Relaxed crystal structures

NaCaCu2Sb2 (P-3m1), relaxed in r2SCAN:
{"group": "P-3m1", "cell": {"a": 4.338, "c": 8.875}, "sites": [["Ca", "1a", 0, 0, 0], ["Na", "1b", 0, 0, 0.5], ["Cu", "2d", "1/3", "2/3", 0.2389], ["Sb", "2d", "1/3", "2/3", 0.7537]]}

KBaCu2Sb2 (P-3m1), relaxed in r2SCAN:
{"group": "P-3m1", "cell": {"a": 4.452, "c": 10.279}, "sites": [["Ba", "1a", 0, 0, 0], ["K", "1b", 0, 0, 0.5], ["Cu", "2d", "1/3", "2/3", 0.243], ["Sb", "2d", "1/3", "2/3", 0.7553]]}

NaCa2Cu3Sb3 (P-6m2), relaxed in r2SCAN:
{"group": "P-6m2", "cell": {"a": 4.365, "c": 13.128}, "sites": [["Na", "1a", 0, 0, 0], ["Ca", "2g", 0, 0, 0.3347], ["Cu", "2h", "1/3", "2/3", 0.1764], ["Sb", "2i", "2/3", "1/3", 0.1757], ["Sb", "1d", "1/3", "2/3", 0.5], ["Cu", "1f", "2/3", "1/3", 0.5]]}

MgCu2CdSb2 (P-4m2), relaxed in r2SCAN:
{"group": "P-4m2", "cell": {"a": 4.425, "c": 6.245}, "sites": [["Mg", "1a", 0, 0, 0], ["Cd", "1c", 0.5, 0.5, 0.5], ["Sb", "1d", 0, 0, 0.5], ["Sb", "1b", 0.5, 0.5, 0], ["Cu", "2g", 0, 0.5, 0.2488]]}

NaBaCu2Sb2 (P-3m1), relaxed in r2SCAN:
{"group": "P-3m1", "cell": {"a": 4.433, "c": 9.325}, "sites": [["Ba", "1a", 0, 0, 0], ["Na", "1b", 0, 0, 0.5], ["Cu", "2d", "1/3", "2/3", 0.2763], ["Sb", "2d", "1/3", "2/3", 0.7326]]}

NaCa2Cu3Sb3 (P6322), relaxed in r2SCAN:
{"group": "P6_322", "cell": {"a": 7.571, "c": 8.569}, "sites": [["Na", "2c", "1/3", "2/3", 0.25], ["Ca", "2b", 0, 0, 0.25], ["Ca", "2d", "1/3", "2/3", 0.75], ["Cu", "6g", 0.3327, 0, 0], ["Sb", "6g", 0.6663, 0, 0]]}

NaCa2Cu3Sb3 (Pmmn), relaxed in r2SCAN:
{"group": "Pmmn", "origin": 2, "cell": {"a": 13.157, "b": 4.393, "c": 7.027}, "sites": [["Na", "2a", 0.25, 0.25, 0.6762], ["Ca", "4f", 0.5858, 0.25, 0.6895], ["Cu", "2b", 0.25, 0.75, -0.0099], ["Cu", "4f", 0.0833, 0.25, -0.0046], ["Sb", "2a", 0.25, 0.25, 0.2149], ["Sb", "4f", 0.5823, 0.25, 0.2215]]}

NaCa2Cu3Sb3 (Pnma), relaxed in r2SCAN:
{"group": "Pnma", "cell": {"a": 7.532, "b": 13.545, "c": 7.684}, "sites": [["Na", "4c", -0.0057, 0.25, 0.7004], ["Ca", "8d", -0.0059, 0.5851, 0.7008], ["Cu", "4c", 0.1688, 0.25, 0.08], ["Cu", "8d", 0.1656, 0.5821, 0.0785], ["Sb", "4c", 0.2929, 0.25, 0.4052], ["Sb", "8d", 0.2926, 0.5837, 0.4023]]}
